Relaxed structures: Fm-3m AcH2(110) on F-43m InP(110)

1 cell of AcH2(110) on 1 of InP(110), with [1-10] along [1-10]; the film is strained by −0.3% and −0.3% in the plane and +0.3% along its normal. The learned potential PET-MAD placed the film on the substrate, for up to three pairs of terminations. DFT then relaxed up to 6 Å on each side of the interface, with the rest of the substrate held and the rest of the film rigid, and the same atoms of each slab alone.

The interface (6 Ac, 12 H, 11 In and 11 P atoms), relaxed in r2SCAN+rVV10:
40
Lattice="4.162 0 0 0 5.886 0 0 0 46.08" pbc="T T F"
P 2.079 4.235 6.72
In 4.16 5.468 7.381
In 2.084 2.93 8.94
P 0.002 1.466 9.04
P 2.082 4.383 11.074
In 0.002 5.865 11.134
P 0 1.472 13.18
In 2.081 2.943 13.18
In 0 0 15.261
P 2.081 4.415 15.261
P 0 1.472 17.342
In 2.081 2.943 17.342
In 0 0 19.423
P 2.081 4.415 19.423
P 0 1.472 21.504
In 2.081 2.943 21.504
In 4.161 0.004 23.602
P 2.08 4.425 23.569
In 2.079 2.934 25.622
P 4.16 1.47 25.703
P 2.078 4.407 27.683
In 4.159 0.07 27.865
H 2.078 1.659 29.314
Ac 4.159 2.939 29.345
Ac 2.078 0.036 31.094
H 2.079 3.284 31.097
H 4.159 1.457 31.337
H 4.159 4.594 31.292
H 2.076 1.502 33.211
Ac 4.157 3.042 33.308
H 2.076 4.543 33.29
Ac 2.077 0.1 35.322
H 4.152 1.561 35.358
H 4.157 4.525 35.359
H 2.075 1.559 37.435
Ac 4.157 3.045 37.416
H 2.069 4.529 37.436
Ac 2.078 0.104 39.375
H 4.155 1.451 39.385
H 4.158 4.64 39.393

The strained slab of Fm-3m AcH2(110) alone (6 Ac and 12 H atoms), relaxed in r2SCAN+rVV10:
18
Lattice="4.162 0 0 0 5.886 0 0 0 24" pbc="T T F"
H 2.075 1.653 6.838
H 2.075 4.401 6.838
Ac 4.156 3.027 6.939
Ac 2.075 0.084 8.831
H 4.156 1.561 8.842
H 4.156 4.493 8.842
H 2.075 1.543 10.94
Ac 4.157 3.026 10.947
H 2.076 4.51 10.939
Ac 2.077 0.083 12.993
H 4.153 1.543 13.03
H 4.158 4.508 13.03
H 2.075 1.542 15.106
Ac 4.158 3.028 15.087
H 2.07 4.512 15.107
Ac 2.079 0.087 17.047
H 4.156 1.434 17.056
H 4.159 4.623 17.064
